Relaxed structures: Pnma Co2Si(100) on P-1 HfZrO4(001) [baddeleyite (001)]

2 cells of Co2Si(100) on 2 of HfZrO4(001), with [001] along [1-10]; the film is strained by +4.4% and −0.4% in the plane and −1.1% along its normal. The learned potential PET-MAD placed the film on the substrate, for up to three pairs of terminations. DFT then relaxed up to 6 Å on each side of the interface, with the rest of the substrate held and the rest of the film rigid, and the same atoms of each slab alone.

The interface (40 Co, 16 Hf, 64 O, 20 Si and 16 Zr atoms), relaxed in r2SCAN+rVV10:
156
Lattice="-5.1058 5.1936 0 -5.1307 -5.1936 0 0 0 46.08" pbc="T T F"
O -7.438 -1.474 6.852
O -2.32 -1.474 6.852
O -5.143 -4.119 7.195
O -5.13 1.075 7.195
Zr -8.68 -0.184 7.748
Zr -3.561 -0.184 7.748
Hf -6.309 -2.714 8.03
Hf -6.297 2.479 8.03
O -4.774 -1.516 8.511
O -4.761 3.677 8.511
O -7.875 1.356 8.918
O -2.757 1.356 8.918
O -7.499 -1.195 9.422
O -2.381 -1.195 9.422
O -5.559 -3.468 9.959
O -5.547 1.725 9.959
Hf -3.865 -2.338 10.334
Hf -3.852 2.856 10.334
Zr -6.73 0.26 10.715
Zr -1.612 0.26 10.715
O -5.064 -0.885 11.079
O -5.051 4.308 11.079
O -8.319 1.36 11.675
O -3.2 1.36 11.675
O -7.856 -1.332 11.984
O -2.737 -1.332 11.984
O -6.02 0.894 12.67
O -0.902 0.894 12.67
Zr -9.411 -0.194 12.945
Zr -4.292 -0.194 12.945
Hf -7.201 -2.783 13.373
Hf -7.189 2.41 13.373
O -5.474 -1.713 13.65
O -5.461 3.48 13.65
O -8.753 1.296 14.354
O -3.635 1.296 14.354
O -8.27 -1.251 14.57
O -3.152 -1.251 14.57
O -6.444 -3.435 15.274
O -6.431 1.758 15.274
Hf -4.716 -2.366 15.551
Hf -4.704 2.828 15.551
Zr -7.612 0.239 15.979
Zr -2.494 0.239 15.979
O -5.885 -0.85 16.254
O -5.872 4.344 16.254
O -4.086 -3.826 16.966
O -4.074 1.368 16.966
O -8.694 -1.334 17.182
O -3.575 -1.334 17.182
O -6.883 0.883 17.894
O -1.764 0.883 17.894
Zr -5.155 -0.206 18.169
Zr -5.142 4.988 18.169
Hf -2.945 -2.794 18.597
Hf -2.933 2.399 18.597
O -6.336 -1.725 18.875
O -6.324 3.469 18.875
O -4.51 -3.909 19.578
O -4.497 1.284 19.578
O -4.014 -1.262 19.794
O -4.002 3.932 19.794
O -7.294 1.747 20.497
O -2.175 1.747 20.497
Hf -5.579 -2.377 20.775
Hf -5.566 2.817 20.775
Zr -8.475 0.228 21.203
Zr -3.357 0.228 21.203
O -6.747 -0.861 21.478
O -1.629 -0.861 21.478
O -4.918 -3.858 22.117
O -4.941 1.352 22.183
O -4.45 -1.352 22.403
O -4.433 3.841 22.467
O -7.726 0.853 23.106
O -2.67 0.883 23.168
Zr -6.026 -0.247 23.43
Zr -0.909 -0.176 23.4
Hf -3.815 -2.825 23.773
Hf -3.833 2.41 23.861
O -2.061 -1.714 24.092
O -7.265 -1.716 24.212
O -5.475 -3.783 24.53
O -5.335 1.273 24.778
O -4.776 -1.351 25.023
O -4.842 3.972 25.211
O -8.095 1.601 25.674
Hf -6.33 -2.584 26.004
Hf -6.592 2.899 26
O -3.057 1.829 26.077
O -6.664 -0.531 26.532
Zr -4.46 0.203 26.461
Zr -8.809 -0.071 26.567
O -2.694 -0.928 26.788
O -5.331 -4.108 26.922
O -5.362 2.037 27.338
Co -3.566 2.104 28.172
Co -6.245 -0.598 28.339
Co -2.743 -1.308 28.623
Co -5.268 -4.059 28.72
Co -6.128 2.022 29.118
Co -8.637 -0.605 29.279
Si -6.954 -2.388 29.354
Si -4.401 0.275 29.364
Si -8.251 1.602 29.603
Si -5.677 4.175 29.721
Co -4.754 -1.96 29.963
Co -2.19 0.646 29.984
Co -3.989 2.436 30.515
Co -6.523 -0.131 30.579
Co -2.376 -1.821 30.927
Co -4.915 -4.382 30.989
Co -6.693 -2.587 31.609
Co -4.132 0.009 31.617
Si -8.375 -0.891 31.685
Si -5.821 1.731 31.666
Si -4.525 -2.188 32.193
Si -1.96 0.414 32.207
Co -7.97 1.296 32.305
Co -5.411 3.902 32.282
Co -6.224 -0.479 32.926
Co -3.662 2.127 32.909
Co -5.255 -4.032 33.334
Co -2.688 -1.445 33.311
Co -8.608 -0.641 33.948
Co -6.043 1.956 33.948
Si -6.932 -2.346 34.054
Si -4.367 0.25 34.054
Si -8.209 1.55 34.544
Si -5.644 4.147 34.544
Co -4.775 -1.929 34.668
Co -2.21 0.667 34.668
Co -6.499 -0.171 35.294
Co -3.934 2.425 35.294
Co -4.962 -4.364 35.674
Co -2.397 -1.767 35.674
Co -6.684 -2.602 36.323
Co -4.119 -0.005 36.323
Si -8.351 -0.899 36.37
Si -5.786 1.697 36.37
Si -4.544 -2.169 36.932
Si -1.978 0.427 36.932
Co -7.952 1.289 36.942
Co -5.387 3.886 36.942
Co -6.257 -0.433 37.711
Co -3.692 2.163 37.711
Co -5.177 -4.12 38.068
Co -2.612 -1.524 38.068
Co -8.622 -0.619 38.563
Co -6.057 1.978 38.563
Si -6.907 -2.371 38.689
Si -4.342 0.226 38.689
Si -8.26 1.614 39.142
Si -5.694 4.211 39.142
Co -4.752 -1.951 39.205
Co -2.187 0.645 39.205

The strained slab of Pnma Co2Si(100) alone (40 Co and 20 Si atoms), relaxed in r2SCAN+rVV10:
60
Lattice="-5.1058 5.1936 0 -5.1307 -5.1936 0 0 0 24" pbc="T T F"
Co -6.443 -0.284 6.6
Co -3.877 2.313 6.6
Co -5.289 -4.054 6.855
Co -2.726 -1.459 6.855
Si -6.92 -2.392 7.386
Si -4.355 0.205 7.386
Si -8.27 1.581 7.605
Si -5.706 4.179 7.602
Co -8.607 -0.673 7.661
Co -6.041 1.925 7.661
Co -4.806 -1.93 8.114
Co -2.24 0.666 8.113
Co -6.508 -0.187 8.819
Co -3.942 2.409 8.819
Co -4.966 -4.387 9.11
Co -2.401 -1.789 9.11
Co -6.704 -2.614 9.76
Co -4.138 -0.017 9.76
Si -8.373 -0.904 9.928
Si -5.807 1.693 9.927
Si -4.533 -2.208 10.344
Si -1.968 0.389 10.344
Co -7.987 1.296 10.47
Co -5.422 3.892 10.471
Co -6.212 -0.515 11.129
Co -3.647 2.081 11.129
Co -5.265 -4.054 11.494
Co -2.7 -1.458 11.494
Co -8.613 -0.662 12.142
Co -6.047 1.935 12.142
Si -6.937 -2.367 12.248
Si -4.371 0.23 12.248
Si -8.213 1.53 12.738
Si -5.648 4.127 12.738
Co -4.78 -1.95 12.862
Co -2.215 0.647 12.862
Co -6.504 -0.192 13.488
Co -3.938 2.405 13.488
Co -4.966 -4.384 13.868
Co -2.401 -1.787 13.868
Co -6.688 -2.623 14.517
Co -4.123 -0.026 14.517
Si -8.356 -0.92 14.564
Si -5.791 1.677 14.564
Si -4.548 -2.19 15.126
Si -1.983 0.407 15.126
Co -7.957 1.268 15.136
Co -5.391 3.865 15.136
Co -6.262 -0.454 15.905
Co -3.696 2.143 15.905
Co -5.182 -4.141 16.262
Co -2.616 -1.544 16.262
Co -8.627 -0.64 16.757
Co -6.061 1.957 16.757
Si -6.912 -2.392 16.883
Si -4.346 0.205 16.883
Si -8.264 1.594 17.336
Si -5.699 4.191 17.336
Co -4.757 -1.972 17.399
Co -2.191 0.625 17.399

The interface (40 Co, 16 Hf, 64 O, 20 Si and 16 Zr atoms), relaxed in r2SCAN+rVV10:
156
Lattice="-5.1058 5.1936 0 -5.1307 -5.1936 0 0 0 46.08" pbc="T T F"
O -7.01 -1.061 6.875
O -1.892 -1.061 6.875
O -4.662 -3.581 7.196
O -4.649 1.612 7.196
Hf -3.125 -2.327 7.799
Hf -3.113 2.866 7.799
Zr -5.858 0.219 8.004
Zr -0.74 0.219 8.004
O -4.362 -1.016 8.54
O -4.349 4.178 8.54
O -7.433 1.336 8.935
O -2.315 1.336 8.935
O -7.093 -1.351 9.458
O -1.974 -1.351 9.458
O -5.138 -4.221 9.975
O -5.126 0.973 9.975
Zr -8.574 -0.189 10.369
Zr -3.456 -0.189 10.369
Hf -6.318 -2.779 10.751
Hf -6.305 2.415 10.751
O -4.654 -1.647 11.116
O -4.642 3.546 11.116
O -7.881 1.329 11.702
O -2.763 1.329 11.702
O -7.433 -1.22 12.019
O -2.314 -1.22 12.019
O -5.581 -3.424 12.69
O -5.569 1.769 12.69
Hf -3.854 -2.354 12.967
Hf -3.841 2.839 12.967
Zr -6.75 0.25 13.395
Zr -1.632 0.25 13.395
O -5.022 -0.838 13.67
O -5.01 4.355 13.67
O -8.329 1.379 14.382
O -3.211 1.379 14.382
O -7.831 -1.323 14.598
O -2.713 -1.323 14.598
O -6.02 0.894 15.311
O -0.902 0.894 15.311
Zr -9.411 -0.194 15.586
Zr -4.292 -0.194 15.586
Hf -7.201 -2.783 16.014
Hf -7.189 2.41 16.014
O -5.474 -1.713 16.291
O -5.461 3.48 16.291
O -8.753 1.296 16.994
O -3.635 1.296 16.994
O -8.27 -1.251 17.21
O -3.152 -1.251 17.21
O -6.444 -3.435 17.914
O -6.431 1.758 17.914
Hf -4.716 -2.366 18.191
Hf -4.704 2.828 18.191
Zr -7.612 0.239 18.619
Zr -2.494 0.239 18.619
O -5.885 -0.85 18.894
O -5.872 4.344 18.894
O -4.086 -3.826 19.606
O -4.074 1.368 19.606
O -8.694 -1.334 19.822
O -3.575 -1.334 19.822
O -6.883 0.883 20.535
O -1.764 0.883 20.535
Zr -5.155 -0.206 20.81
Zr -5.142 4.988 20.81
Hf -2.945 -2.794 21.238
Hf -2.933 2.399 21.238
O -6.336 -1.725 21.515
O -6.324 3.469 21.515
O -4.534 -3.904 22.249
O -4.481 1.276 22.191
O -4.018 -1.272 22.446
O -4.011 3.94 22.455
O -7.315 1.796 23.112
O -2.188 1.774 23.169
Hf -5.57 2.823 23.419
Hf -5.616 -2.339 23.464
Zr -3.323 0.19 23.807
Zr -8.5 0.278 23.837
O -6.689 -0.692 23.955
O -1.585 -0.853 24.16
O -4.831 1.366 24.752
O -4.993 -3.819 24.924
O -4.414 -1.337 25.099
O -4.42 3.868 25.13
O -7.645 1.066 25.623
O -2.607 0.836 25.742
Zr -6.008 -0.068 25.93
Zr -0.908 -0.19 26.133
O -6.981 -1.828 26.211
Hf -3.604 2.41 26.352
Hf -3.79 -2.794 26.49
O -2.127 -1.688 26.737
O -5.46 1.625 27.196
O -9.345 0.245 27.342
Co -6.626 -1.964 28.054
Co -4.377 0.362 28.162
Co -2.427 -1.294 28.605
Co -5.114 -3.94 28.715
Si -8.422 -0.469 28.689
Si -5.937 2.191 28.794
Si -2.131 0.913 28.956
Si -4.547 -1.813 29.129
Co -3.669 2.541 29.297
Co -6.269 -0.069 29.483
Co -7.951 1.614 29.878
Co -5.334 4.205 29.929
Co -6.414 -2.531 30.332
Co -3.805 0.02 30.38
Si -4.74 -4.237 31.033
Si -2.153 -1.65 31.008
Co -8.157 -0.761 31.008
Co -5.566 1.829 31.029
Si -3.397 2.23 31.559
Co -4.314 -2.064 31.654
Si -5.983 -0.359 31.653
Co -1.744 0.527 31.667
Co -7.686 1.364 32.271
Co -5.113 3.956 32.282
Co -6.706 -2.231 32.712
Co -4.119 0.381 32.718
Co -4.945 -4.004 33.315
Co -2.383 -1.417 33.305
Si -8.385 -0.517 33.422
Si -5.82 2.079 33.422
Si -4.55 -1.815 33.932
Si -1.985 0.782 33.932
Co -6.226 -0.11 34.039
Co -3.66 2.487 34.039
Co -7.954 1.659 34.639
Co -5.388 4.256 34.639
Co -6.417 -2.528 35.064
Co -3.852 0.069 35.064
Si -4.709 -4.253 35.721
Si -2.143 -1.656 35.721
Co -8.144 -0.77 35.703
Co -5.579 1.827 35.703
Co -4.29 -2.086 36.334
Si -5.96 -0.384 36.285
Co -1.724 0.511 36.334
Si -3.395 2.213 36.285
Co -7.665 1.345 36.986
Co -5.1 3.941 36.986
Co -6.618 -2.31 37.489
Co -4.053 0.287 37.489
Co -4.943 -4.018 37.947
Co -2.377 -1.421 37.947
Si -8.424 -0.481 38.314
Si -5.859 2.116 38.314
Si -4.559 -1.813 38.615
Co -6.225 -0.106 38.552
Si -1.994 0.783 38.615
Co -3.659 2.491 38.552
Co -8.015 1.706 39.178
Co -5.449 4.303 39.178

The strained slab of Pnma Co2Si(100) alone (40 Co and 20 Si atoms), relaxed in r2SCAN+rVV10:
60
Lattice="-5.1058 5.1936 0 -5.1307 -5.1936 0 0 0 25.6" pbc="T T F"
Co -6.852 -2.099 7.288
Co -4.286 0.498 7.288
Si -8.485 -0.441 7.848
Si -5.919 2.156 7.848
Co -5.054 -3.929 7.901
Co -2.489 -1.333 7.901
Si -4.655 -1.743 8.206
Si -2.089 0.854 8.206
Co -6.277 -0.077 8.542
Co -3.712 2.52 8.542
Co -7.948 1.62 8.983
Co -5.383 4.216 8.983
Co -6.485 -2.489 9.486
Co -3.919 0.108 9.486
Co -8.203 -0.737 10.133
Co -5.638 1.86 10.133
Si -4.774 -4.219 10.161
Si -2.208 -1.622 10.161
Co -4.387 -2.015 10.771
Si -6.052 -0.312 10.753
Co -1.822 0.582 10.771
Si -3.487 2.285 10.753
Co -7.753 1.404 11.382
Co -5.188 4 11.382
Co -6.768 -2.176 11.846
Co -4.203 0.42 11.846
Co -5.021 -3.959 12.426
Co -2.455 -1.362 12.426
Si -8.46 -0.469 12.548
Si -5.894 2.128 12.548
Si -4.625 -1.766 13.058
Si -2.059 0.831 13.058
Co -6.3 -0.061 13.165
Co -3.735 2.536 13.165
Co -8.028 1.708 13.765
Co -5.463 4.305 13.765
Co -6.492 -2.479 14.19
Co -3.926 0.118 14.19
Si -4.783 -4.204 14.847
Si -2.218 -1.607 14.847
Co -8.218 -0.721 14.829
Co -5.653 1.876 14.829
Si -6.035 -0.335 15.411
Si -3.469 2.261 15.411
Co -4.364 -2.037 15.46
Co -1.799 0.56 15.46
Co -7.74 1.393 16.112
Co -5.174 3.99 16.112
Co -6.693 -2.261 16.615
Co -4.127 0.336 16.615
Co -5.017 -3.969 17.073
Co -2.452 -1.372 17.073
Si -8.499 -0.432 17.44
Si -5.933 2.164 17.44
Si -4.633 -1.765 17.741
Co -6.299 -0.057 17.678
Si -2.068 0.832 17.741
Co -3.734 2.54 17.678
Co -8.089 1.755 18.303
Co -5.524 4.352 18.303

The interface (40 Co, 16 Hf, 64 O, 20 Si and 16 Zr atoms), relaxed in r2SCAN+rVV10:
156
Lattice="-5.1058 5.1936 0 -5.1307 -5.1936 0 0 0 46.08" pbc="T T F"
O -7.438 -1.474 6.663
O -2.32 -1.474 6.663
O -5.143 -4.119 7.006
O -5.13 1.075 7.006
Zr -8.68 -0.184 7.559
Zr -3.561 -0.184 7.559
Hf -6.309 -2.714 7.84
Hf -6.297 2.479 7.84
O -4.774 -1.516 8.322
O -4.761 3.677 8.322
O -7.875 1.356 8.729
O -2.757 1.356 8.729
O -7.499 -1.195 9.233
O -2.381 -1.195 9.233
O -5.559 -3.468 9.77
O -5.547 1.725 9.77
Hf -3.865 -2.338 10.145
Hf -3.852 2.856 10.145
Zr -6.73 0.26 10.526
Zr -1.612 0.26 10.526
O -5.064 -0.885 10.89
O -5.051 4.308 10.89
O -8.319 1.36 11.485
O -3.2 1.36 11.485
O -7.856 -1.332 11.795
O -2.737 -1.332 11.795
O -6.02 0.894 12.481
O -0.902 0.894 12.481
Zr -9.411 -0.194 12.756
Zr -4.292 -0.194 12.756
Hf -7.201 -2.783 13.184
Hf -7.189 2.41 13.184
O -5.474 -1.713 13.461
O -5.461 3.48 13.461
O -8.753 1.296 14.165
O -3.635 1.296 14.165
O -8.27 -1.251 14.381
O -3.152 -1.251 14.381
O -6.444 -3.435 15.084
O -6.431 1.758 15.084
Hf -4.716 -2.366 15.362
Hf -4.704 2.828 15.362
Zr -7.612 0.239 15.79
Zr -2.494 0.239 15.79
O -5.885 -0.85 16.065
O -5.872 4.344 16.065
O -4.086 -3.826 16.777
O -4.074 1.368 16.777
O -8.694 -1.334 16.993
O -3.575 -1.334 16.993
O -6.883 0.883 17.705
O -1.764 0.883 17.705
Zr -5.155 -0.206 17.98
Zr -5.142 4.988 17.98
Hf -2.945 -2.794 18.408
Hf -2.933 2.399 18.408
O -6.336 -1.725 18.685
O -6.324 3.469 18.685
O -4.51 -3.909 19.389
O -4.497 1.284 19.389
O -4.014 -1.262 19.605
O -4.002 3.932 19.605
O -7.294 1.747 20.308
O -2.175 1.747 20.308
Hf -5.579 -2.377 20.586
Hf -5.566 2.817 20.586
Zr -8.475 0.228 21.013
Zr -3.357 0.228 21.013
O -6.747 -0.861 21.289
O -1.629 -0.861 21.289
O -4.915 -3.829 21.939
O -4.939 1.353 22.01
O -4.451 -1.326 22.265
O -4.43 3.854 22.265
O -7.728 0.882 22.911
O -2.612 0.902 22.908
Zr -0.904 -0.209 23.211
Zr -6.048 -0.242 23.257
Hf -3.79 -2.802 23.596
Hf -3.824 2.357 23.655
O -2.051 -1.73 23.922
O -7.267 -1.687 24.011
O -5.304 -3.915 24.422
O -5.383 1.241 24.642
O -4.89 -1.337 24.984
O -4.843 3.857 24.996
O -8.04 1.627 25.491
O -3.018 1.641 25.505
Hf -6.41 -2.594 25.851
Hf -6.479 2.831 25.865
Zr -9.001 0.072 26.195
Zr -4.222 0.239 26.282
O -2.543 -0.866 26.401
O -5.589 -4.211 26.773
O -7.334 -1.034 26.777
O -5.333 1.82 27.334
Co -5.003 -3.514 28.329
Co -2.442 -0.907 28.256
Co -6.816 -1.621 28.639
Co -4.269 0.89 28.853
Si -5.961 2.657 28.872
Si -8.491 0.095 29.08
Si -4.659 -1.278 29.162
Si -2.162 1.453 29.291
Co -3.021 -2.866 29.635
Co -0.517 -0.288 29.625
Co -6.454 0.608 30.113
Co -3.93 3.17 30.055
Co -5.482 -2.974 30.541
Co -2.905 -0.419 30.522
Si -7.14 -1.323 31.17
Si -4.561 1.267 31.239
Co -6.242 3.005 31.199
Co -8.828 0.42 31.254
Si -3.312 -2.587 31.816
Si -0.76 0.001 31.815
Co -4.993 -0.901 31.856
Co -2.416 1.706 31.851
Co -6.713 0.883 32.481
Co -4.147 3.465 32.465
Co -5.168 -3.323 32.911
Co -2.603 -0.732 32.907
Co -6.92 -1.546 33.491
Co -4.346 1.046 33.513
Si -8.58 0.155 33.619
Si -6.014 2.752 33.619
Si -4.744 -1.144 34.129
Si -2.178 1.453 34.129
Co -3.068 -2.849 34.236
Co -0.503 -0.252 34.236
Co -6.446 0.575 34.836
Co -3.881 3.172 34.836
Co -5.442 -3.028 35.261
Co -2.877 -0.431 35.261
Si -7.151 -1.303 35.918
Co -8.821 0.407 35.9
Si -4.585 1.294 35.918
Co -6.256 3.004 35.9
Si -3.334 -2.575 36.482
Co -5.004 -0.873 36.531
Si -0.769 0.022 36.482
Co -2.439 1.724 36.531
Co -6.734 0.89 37.183
Co -4.169 3.487 37.183
Co -5.241 -3.246 37.686
Co -2.676 -0.649 37.686
Co -6.917 -1.538 38.144
Co -4.351 1.059 38.144
Si -8.541 0.119 38.511
Si -5.976 2.716 38.511
Co -3.069 -2.853 38.749
Co -0.504 -0.256 38.749
Si -4.735 -1.146 38.811
Si -2.17 1.451 38.811
Co -6.385 0.528 39.374
Co -3.82 3.125 39.374
